Relaxed point defects in Rb2Cu2TiS4 (P42/mcm)

Each is one defect in a periodic cell, named by the atoms that it adds and removes. Nearby atoms may have rearranged, and its site needn't be the most stable one. Unless it was free, the lattice is the bulk crystal's, which may come from another functional.

Ti in place of one S atom (Cu16Rb16S31Ti9, charge +3, atomic moments summing to 0.8 μB), relaxed in r2SCAN:
72
Lattice="11.1812 0 0 0 11.1812 0 0 0 13.2929" pbc="T T T"
S 4.212 1.377 2.019
S 1.377 4.206 2.021
S 1.348 9.845 2.046
S 9.847 1.349 2.05
S 6.901 4.244 2.079
S 4.245 6.899 2.081
S 9.842 6.931 2.144
S 6.932 9.84 2.144
Ti 0.075 0.075 3.239
Ti 2.664 2.662 3.302
Cu 5.637 2.76 3.311
Cu 11.109 2.815 3.312
Cu 2.762 5.634 3.312
Ti 5.559 5.557 3.315
Cu 2.82 11.104 3.296
Cu 8.427 0.031 3.369
Cu 8.361 5.557 3.357
Ti 11.162 5.606 3.379
Cu 0.034 8.425 3.368
Cu 5.56 8.359 3.357
Ti 5.608 11.161 3.379
S 6.924 1.341 4.604
S 4.088 4.085 4.576
S 9.846 4.227 4.59
S 1.342 6.922 4.604
S 6.852 6.85 4.612
S 4.226 9.846 4.587
S 9.999 9.996 4.64
Rb 9.705 7.075 6.716
Rb 7.073 9.707 6.714
Rb 4.17 1.404 6.843
Rb 9.673 1.481 6.757
Rb 7.075 4.109 6.764
Rb 1.405 4.169 6.843
Rb 4.109 7.075 6.765
Rb 1.482 9.673 6.756
S 1.333 1.332 8.673
S 6.931 1.322 8.737
S 4.25 4.249 8.702
S 9.828 4.268 8.731
S 1.322 6.931 8.736
S 6.931 6.931 8.698
S 4.269 9.827 8.732
S 9.831 9.831 8.695
Ti 11.172 11.172 9.941
Cu 5.587 2.789 9.978
Cu 11.174 2.792 9.958
Cu 2.79 5.585 9.977
Ti 5.593 5.593 9.958
Cu 8.379 5.616 9.983
Ti 11.167 5.596 10.003
Cu 5.618 8.378 9.985
Cu 11.148 8.384 9.978
Cu 8.385 11.148 9.979
Cu 2.793 11.173 9.958
Ti 5.597 11.167 10.003
S 4.248 1.326 11.247
S 9.84 1.325 11.211
S 1.327 4.247 11.247
S 6.927 4.259 11.226
S 4.259 6.926 11.227
S 1.325 9.839 11.21
S 9.833 6.932 11.265
S 6.933 9.833 11.266
Rb 1.42 1.419 13.087
Rb 4.159 4.158 13.106
Rb 7.083 1.452 13.206
Rb 9.679 4.131 13.205
Rb 1.453 7.079 13.206
Rb 7.054 7.053 13.24
Rb 4.132 9.678 13.204
Rb 9.708 9.706 13.233

Ti in place of one S atom (Cu16Rb16S31Ti9, charge +1, atomic moments summing to 0.9 μB), loosely relaxed in r2SCAN:
72
Lattice="11.1812 0 0 0 11.1812 0 0 0 13.2929" pbc="T T T"
Rb 9.727 9.727 0.007
S 9.832 1.343 2.003
S 1.344 9.828 2.003
S 4.217 1.344 2.062
S 1.346 4.213 2.064
S 6.905 4.245 2.055
S 4.248 6.904 2.056
S 9.842 6.939 2.113
S 6.942 9.84 2.112
Ti 0.146 0.144 3.276
Cu 5.64 2.759 3.299
Cu 2.762 5.637 3.3
Ti 5.554 5.551 3.303
Cu 8.359 5.573 3.346
Cu 5.581 8.357 3.346
Cu 8.44 0.04 3.353
Ti 2.51 2.506 3.427
Cu 11.121 2.759 3.439
Ti 11.155 5.601 3.372
Cu 0.042 8.438 3.354
Cu 2.762 11.116 3.435
Ti 5.603 11.153 3.371
S 6.929 1.331 4.611
S 4.129 4.126 4.552
S 9.815 4.262 4.607
S 1.334 6.926 4.612
S 6.857 6.852 4.613
S 4.266 9.811 4.605
S 10.009 10.007 4.638
Rb 9.719 1.492 6.664
Rb 7.05 4.103 6.698
Rb 4.105 7.05 6.698
Rb 9.712 7.093 6.655
Rb 1.493 9.718 6.664
Rb 7.094 9.712 6.655
Rb 4.148 1.406 6.757
Rb 1.408 4.148 6.756
S 1.337 1.336 8.673
S 6.93 1.324 8.719
S 4.249 4.25 8.707
S 9.827 4.273 8.716
S 1.323 6.931 8.719
S 6.925 6.926 8.697
S 4.272 9.827 8.717
S 9.838 9.837 8.684
Cu 11.172 2.796 9.949
Ti 11.176 11.176 9.936
Cu 5.592 2.789 9.976
Cu 2.789 5.593 9.974
Ti 5.591 5.591 9.966
Cu 8.378 5.612 9.983
Ti 11.169 5.597 9.989
Cu 5.611 8.378 9.984
Cu 11.154 8.385 9.968
Cu 2.796 11.172 9.951
Ti 5.597 11.169 9.99
Cu 8.386 11.154 9.967
S 4.25 1.325 11.24
S 9.843 1.328 11.205
S 1.326 4.25 11.238
S 6.925 4.259 11.237
S 4.258 6.925 11.237
S 1.327 9.843 11.205
S 9.838 6.932 11.258
S 6.932 9.838 11.257
Rb 1.422 1.422 13.172
Rb 4.139 4.138 13.187
Rb 7.081 1.442 13.27
Rb 9.703 4.123 13.274
Rb 1.444 7.078 13.27
Rb 7.06 7.059 13.283
Rb 4.124 9.702 13.273

Ti in place of one Rb atom (Cu16Rb15S32Ti9, charge +3), loosely relaxed in r2SCAN:
72
Lattice="11.1812 0 0 0 11.1812 0 0 0 13.2929" pbc="T T T"
Rb 7.076 1.518 0.108
Rb 4.078 4.079 0.131
Rb 9.797 4.075 0.117
Rb 1.515 7.073 0.106
Rb 7.056 7.058 0.07
Rb 4.074 9.797 0.116
Rb 9.781 9.776 0.093
S 4.281 1.368 2.107
S 9.863 1.372 2.098
S 1.367 4.279 2.103
S 6.953 4.272 2.099
S 4.272 6.952 2.098
S 9.868 6.961 2.094
S 1.379 9.859 2.102
S 6.963 9.868 2.09
Ti 0.036 0.035 3.323
Cu 2.816 0.037 3.329
Ti 5.616 0.018 3.346
Cu 8.413 0.034 3.328
Cu 0.037 2.816 3.333
Cu 5.617 2.814 3.348
Ti 0.02 5.611 3.346
Cu 2.813 5.611 3.343
Cu 8.406 5.617 3.328
Cu 0.038 8.414 3.326
Cu 5.617 8.406 3.327
Ti 5.609 5.61 3.351
S 1.362 1.359 4.618
S 6.95 1.353 4.615
S 4.269 4.269 4.6
S 9.857 4.27 4.59
S 1.356 6.948 4.612
S 6.95 6.948 4.604
S 4.271 9.854 4.586
S 9.874 9.872 4.587
Rb 9.675 1.503 6.523
Rb 1.504 9.676 6.522
Rb 4.188 1.498 6.58
Rb 1.502 4.185 6.578
Rb 7.037 4.176 6.626
Rb 4.174 7.039 6.626
Rb 9.715 7.073 6.575
Rb 7.073 9.712 6.575
S 4.389 9.798 8.647
S 1.377 1.378 8.698
S 4.272 4.28 8.72
S 9.789 4.385 8.652
S 6.951 1.361 8.826
S 1.349 6.947 8.81
S 6.953 6.957 8.808
S 9.719 9.723 8.771
Cu 10.935 2.847 9.752
Cu 2.847 10.937 9.753
Ti 11.114 11.101 9.801
Ti 5.587 0.007 9.996
Cu 5.559 2.823 9.979
Ti 0.001 5.589 9.991
Cu 2.818 5.578 9.974
Ti 5.598 5.605 10.035
Cu 11.128 8.348 10.033
Cu 8.35 11.125 10.036
Cu 8.385 5.615 10.057
Cu 5.615 8.393 10.053
S 3.994 1.357 11.135
Ti 1.591 1.605 11.145
S 1.361 4.007 11.13
S 10.078 1.353 11.241
S 1.358 10.041 11.221
S 6.917 4.233 11.283
S 4.228 6.93 11.28
S 9.909 6.865 11.335
S 6.861 9.915 11.342

Ti in place of one Rb atom (Cu16Rb15S32Ti9, charge +1), loosely relaxed in r2SCAN:
72
Lattice="11.1812 0 0 0 11.1812 0 0 0 13.2929" pbc="T T T"
Rb 7.081 1.504 0.087
Rb 4.048 4.048 0.116
Rb 9.807 4.089 0.128
Rb 1.504 7.081 0.087
Rb 7.058 7.057 0.076
Rb 4.09 9.807 0.128
Rb 9.792 9.793 0.103
S 4.293 1.358 2.099
S 9.862 1.37 2.095
S 1.359 4.293 2.099
S 6.948 4.275 2.077
S 4.275 6.948 2.077
S 9.874 6.959 2.081
S 1.37 9.862 2.095
S 6.96 9.874 2.081
Ti 0.033 0.033 3.326
Ti 5.606 5.606 3.337
Cu 8.405 5.621 3.34
Cu 5.622 8.405 3.34
Cu 2.825 0.039 3.355
Ti 5.617 0.016 3.353
Cu 8.419 0.042 3.358
Cu 0.04 2.825 3.355
Cu 5.628 2.817 3.357
Ti 0.017 5.617 3.353
Cu 2.817 5.627 3.357
Cu 0.042 8.419 3.358
S 1.363 1.363 4.624
S 6.95 1.356 4.629
S 4.271 4.271 4.605
S 9.852 4.275 4.606
S 1.357 6.95 4.629
S 6.943 6.942 4.604
S 4.275 9.851 4.606
S 9.875 9.875 4.61
Rb 9.7 1.49 6.537
Rb 1.49 9.699 6.537
Rb 4.172 1.488 6.582
Rb 1.49 4.173 6.582
Rb 7.037 4.159 6.613
Rb 4.16 7.037 6.613
Rb 9.709 7.067 6.552
Rb 7.067 9.71 6.552
S 9.804 4.377 8.641
S 4.374 9.805 8.641
S 1.382 1.382 8.733
S 4.265 4.266 8.712
S 9.747 9.747 8.664
S 6.952 1.353 8.796
S 6.938 6.94 8.757
S 1.353 6.952 8.796
Cu 10.951 2.866 9.777
Cu 2.865 10.952 9.778
Ti 11.114 11.114 9.847
Cu 11.033 8.318 9.901
Cu 8.318 11.034 9.902
Ti 5.587 0.01 10.002
Cu 5.554 2.808 10.003
Ti 0.01 5.588 10.003
Cu 2.807 5.555 10.003
Ti 5.595 5.595 10.007
Cu 8.383 5.619 10.02
Cu 5.616 8.383 10.02
S 4.085 1.343 11.178
Ti 1.481 1.482 11.185
S 1.342 4.087 11.177
S 10.144 1.408 11.339
S 6.922 4.248 11.271
S 4.248 6.922 11.273
S 9.879 6.896 11.304
S 6.895 9.879 11.304
S 1.408 10.147 11.342

Ti in place of one Rb atom (Cu16Rb15S32Ti9, charge +2, atomic moments summing to 0.8 μB), loosely relaxed in r2SCAN:
72
Lattice="11.1812 0 0 0 11.1812 0 0 0 13.2929" pbc="T T T"
Rb 7.081 1.51 0.12
Rb 9.795 4.084 0.141
Rb 7.048 7.048 0.084
Rb 1.511 7.081 0.12
Rb 4.084 9.795 0.141
Rb 9.773 9.772 0.116
Rb 4.081 4.081 0.151
S 4.289 1.36 2.093
S 9.863 1.367 2.088
S 1.362 4.287 2.093
S 6.952 4.277 2.084
S 4.278 6.951 2.084
S 9.875 6.957 2.081
S 1.369 9.863 2.089
S 6.958 9.875 2.081
Ti 0.034 0.033 3.317
Cu 2.819 0.04 3.349
Ti 5.613 0.018 3.349
Cu 0.04 2.819 3.348
Ti 0.019 5.612 3.348
Ti 5.609 5.609 3.339
Cu 8.408 5.622 3.342
Cu 5.623 8.407 3.343
Cu 8.415 0.041 3.353
Cu 5.625 2.816 3.353
Cu 2.817 5.624 3.352
Cu 0.042 8.415 3.352
S 1.356 1.356 4.628
S 6.945 1.354 4.627
S 4.273 4.272 4.603
S 9.856 4.273 4.602
S 1.355 6.943 4.626
S 6.945 6.943 4.609
S 4.274 9.854 4.602
S 9.877 9.876 4.608
Rb 9.686 1.506 6.512
Rb 1.506 9.685 6.512
Rb 4.181 1.493 6.558
Rb 1.496 4.179 6.557
Rb 7.041 4.163 6.604
Rb 4.164 7.041 6.604
Rb 9.71 7.069 6.553
Rb 7.07 9.71 6.553
S 9.797 4.37 8.642
S 4.368 9.801 8.642
S 1.382 1.384 8.713
S 4.265 4.267 8.711
S 9.772 9.774 8.744
S 6.96 1.345 8.811
S 6.941 6.944 8.781
S 1.343 6.961 8.807
Cu 10.951 2.849 9.764
Cu 2.849 10.954 9.764
Cu 11.039 8.312 9.945
Cu 8.312 11.04 9.948
Ti 11.137 11.137 9.855
Cu 5.561 2.81 9.982
Cu 2.808 5.565 9.981
Ti 5.592 5.594 10.021
Cu 8.377 5.598 10.03
Ti 11.176 5.59 9.986
Cu 5.594 8.379 10.03
Ti 5.589 11.177 9.987
S 4.045 1.35 11.148
S 1.348 4.047 11.147
Ti 1.599 1.601 11.196
S 10.127 1.39 11.303
S 6.915 4.229 11.272
S 4.227 6.917 11.272
S 9.88 6.872 11.311
S 6.87 9.881 11.312
S 1.39 10.127 11.302

Ti in place of one Cu atom (Cu15Rb16S32Ti9, charge +3), relaxed in r2SCAN:
72
Lattice="11.1812 0 0 0 11.1812 0 0 0 13.2929" pbc="T T T"
S 9.838 6.971 2.046
S 1.344 9.799 2.045
S 4.241 1.333 2.055
S 9.863 1.344 2.095
S 1.32 4.244 2.086
S 6.945 4.258 2.056
S 4.236 6.926 2.076
S 6.951 9.848 2.075
Ti 5.593 0.004 3.319
Ti 0.007 2.793 3.306
Cu 5.593 2.794 3.31
Ti 5.591 5.586 3.32
Cu 8.387 5.624 3.265
Ti -0.001 5.74 3.319
Cu 0.002 8.384 3.313
Cu 5.597 8.386 3.314
Ti 0.004 11.026 3.324
Cu 2.796 11.155 3.274
Cu 2.796 5.626 3.374
Cu 8.393 11.154 3.374
S 1.323 1.351 4.545
S 9.867 4.231 4.543
S 6.947 1.342 4.575
S 4.236 4.248 4.573
S 6.944 6.917 4.574
S 1.341 6.971 4.594
S 9.842 9.793 4.595
S 4.243 9.852 4.573
Rb 4.167 1.461 6.699
Rb 7.015 4.131 6.696
Rb 4.164 7.058 6.685
Rb 9.679 7.07 6.747
Rb 1.502 9.7 6.749
Rb 7.019 9.713 6.685
Rb 9.66 1.435 6.784
Rb 1.523 4.153 6.783
S 1.335 1.339 8.698
S 6.93 1.34 8.721
S 4.249 4.249 8.722
S 9.845 4.253 8.698
S 1.346 6.928 8.716
S 6.924 6.937 8.707
S 4.256 9.835 8.712
S 9.837 9.842 8.714
Cu 2.798 0.001 9.949
Cu 8.383 5.594 9.95
Cu 0 2.796 9.967
Cu 5.59 2.797 9.975
Cu 2.798 5.588 9.988
Ti 5.591 5.596 9.963
Ti 11.18 5.594 9.966
Cu 0.004 8.385 9.965
Cu 5.591 8.386 9.977
Ti 0 11.177 9.964
Ti 5.591 11.177 9.967
Cu 8.384 11.18 9.986
S 4.249 1.339 11.21
S 9.851 1.337 11.236
S 1.332 4.251 11.234
S 6.931 4.256 11.213
S 4.255 6.932 11.225
S 9.84 6.929 11.219
S 1.343 9.842 11.217
S 6.925 9.841 11.228
Rb 1.522 1.435 13.148
Rb 9.66 4.155 13.148
Rb 7.019 1.459 13.237
Rb 4.165 4.132 13.241
Rb 1.499 7.07 13.184
Rb 7.017 7.061 13.249
Rb 9.685 9.698 13.184
Rb 4.165 9.713 13.25

Ti in place of one Cu atom (Cu15Rb16S32Ti9, charge +1, atomic moments summing to 1.6 μB), relaxed in r2SCAN:
72
Lattice="11.1812 0 0 0 11.1812 0 0 0 13.2929" pbc="T T T"
S 9.838 1.316 2.05
S 1.346 4.273 2.046
S 9.835 6.964 2.036
S 1.348 9.806 2.035
S 4.249 1.333 2.053
S 6.935 4.258 2.052
S 4.256 6.927 2.055
S 6.929 9.846 2.054
Ti 5.592 0.002 3.321
Ti 0.004 2.794 3.317
Cu 5.594 2.795 3.319
Ti 5.592 5.588 3.32
Cu 8.37 5.638 3.278
Ti 0.002 5.692 3.321
Cu 0.003 8.385 3.318
Cu 5.594 8.386 3.316
Ti 0.002 11.077 3.322
Cu 2.813 11.135 3.28
Cu 2.815 5.636 3.368
Cu 8.371 11.136 3.369
S 1.344 1.318 4.597
S 6.934 1.337 4.589
S 4.251 4.252 4.588
S 9.843 4.268 4.596
S 6.927 6.925 4.589
S 1.35 6.967 4.604
S 4.258 9.844 4.589
S 9.835 9.8 4.604
Rb 9.673 1.435 6.735
Rb 4.152 1.458 6.672
Rb 7.031 4.131 6.67
Rb 1.509 4.155 6.734
Rb 4.145 7.06 6.664
Rb 9.703 7.059 6.69
Rb 1.48 9.711 6.69
Rb 7.037 9.712 6.663
S 1.334 1.335 8.694
S 6.93 1.335 8.708
S 4.252 4.255 8.708
S 9.848 4.254 8.694
S 1.341 6.93 8.705
S 6.924 6.93 8.697
S 4.257 9.842 8.698
S 9.841 9.843 8.707
Cu 0.001 2.795 9.963
Cu 5.591 2.796 9.963
Ti 0 5.592 9.964
Cu 2.797 5.595 9.976
Ti 5.591 5.594 9.965
Cu 8.385 5.596 9.95
Cu 0.001 8.386 9.962
Cu 5.591 8.386 9.963
Ti 0.001 11.179 9.965
Cu 2.797 11.177 9.952
Ti 5.591 11.178 9.965
Cu 8.385 11.177 9.977
S 4.255 1.333 11.224
S 9.851 1.333 11.238
S 1.331 4.258 11.238
S 6.927 4.258 11.223
S 4.259 6.928 11.234
S 9.844 6.928 11.224
S 1.339 9.844 11.225
S 6.922 9.844 11.235
Rb 1.509 1.434 13.199
Rb 9.674 4.157 13.199
Rb 1.478 7.06 13.243
Rb 9.705 9.711 13.243
Rb 7.03 1.457 13.265
Rb 4.153 4.134 13.264
Rb 7.034 7.058 13.27
Rb 4.147 9.713 13.271

Ti in place of one Cu atom (Cu15Rb16S32Ti9, charge +2, atomic moments summing to 0.8 μB), relaxed in r2SCAN:
72
Lattice="11.1812 0 0 0 11.1812 0 0 0 13.2929" pbc="T T T"
S 9.848 6.957 2.046
S 1.338 9.815 2.046
S 4.243 1.333 2.056
S 9.844 1.34 2.064
S 1.34 4.249 2.061
S 6.942 4.258 2.055
S 4.24 6.924 2.072
S 6.945 9.849 2.071
Ti 5.592 0.004 3.322
Ti 0.005 2.793 3.315
Cu 5.594 2.795 3.314
Ti 5.592 5.587 3.322
Cu 8.382 5.623 3.273
Ti 0.002 5.702 3.321
Cu 0.004 8.385 3.314
Cu 5.594 8.386 3.315
Ti 0.001 11.067 3.323
Cu 2.802 11.152 3.276
Cu 2.802 5.619 3.374
Cu 8.384 11.154 3.375
S 1.336 1.339 4.583
S 6.942 1.34 4.583
S 4.243 4.249 4.581
S 9.851 4.247 4.58
S 6.941 6.92 4.579
S 1.337 6.96 4.594
S 4.245 9.85 4.578
S 9.848 9.806 4.593
Rb 4.161 1.46 6.699
Rb 7.022 4.13 6.697
Rb 4.157 7.059 6.682
Rb 9.686 7.066 6.733
Rb 1.496 9.704 6.733
Rb 7.025 9.714 6.682
Rb 9.663 1.438 6.777
Rb 1.518 4.151 6.776
S 1.333 1.334 8.694
S 6.932 1.334 8.713
S 4.25 4.256 8.712
S 9.848 4.255 8.693
S 1.342 6.93 8.706
S 6.924 6.933 8.698
S 4.257 9.84 8.699
S 9.84 9.841 8.708
Cu 8.385 5.597 9.948
Cu 2.797 11.175 9.949
Cu 0.001 2.795 9.963
Cu 5.591 2.796 9.962
Ti 0 5.594 9.964
Cu 2.797 5.597 9.98
Ti 5.59 5.596 9.965
Cu 0.002 8.386 9.961
Cu 5.591 8.386 9.964
Ti 0 11.178 9.965
Ti 5.591 11.176 9.965
Cu 8.385 11.174 9.981
S 4.254 1.334 11.22
S 9.852 1.332 11.239
S 1.33 4.258 11.238
S 6.929 4.258 11.219
S 4.259 6.931 11.234
S 9.842 6.93 11.223
S 1.34 9.842 11.224
S 6.921 9.842 11.235
Rb 1.518 1.438 13.156
Rb 7.021 1.458 13.238
Rb 4.163 4.133 13.238
Rb 9.663 4.152 13.156
Rb 1.495 7.067 13.2
Rb 9.688 9.704 13.201
Rb 7.023 7.058 13.251
Rb 4.158 9.713 13.253
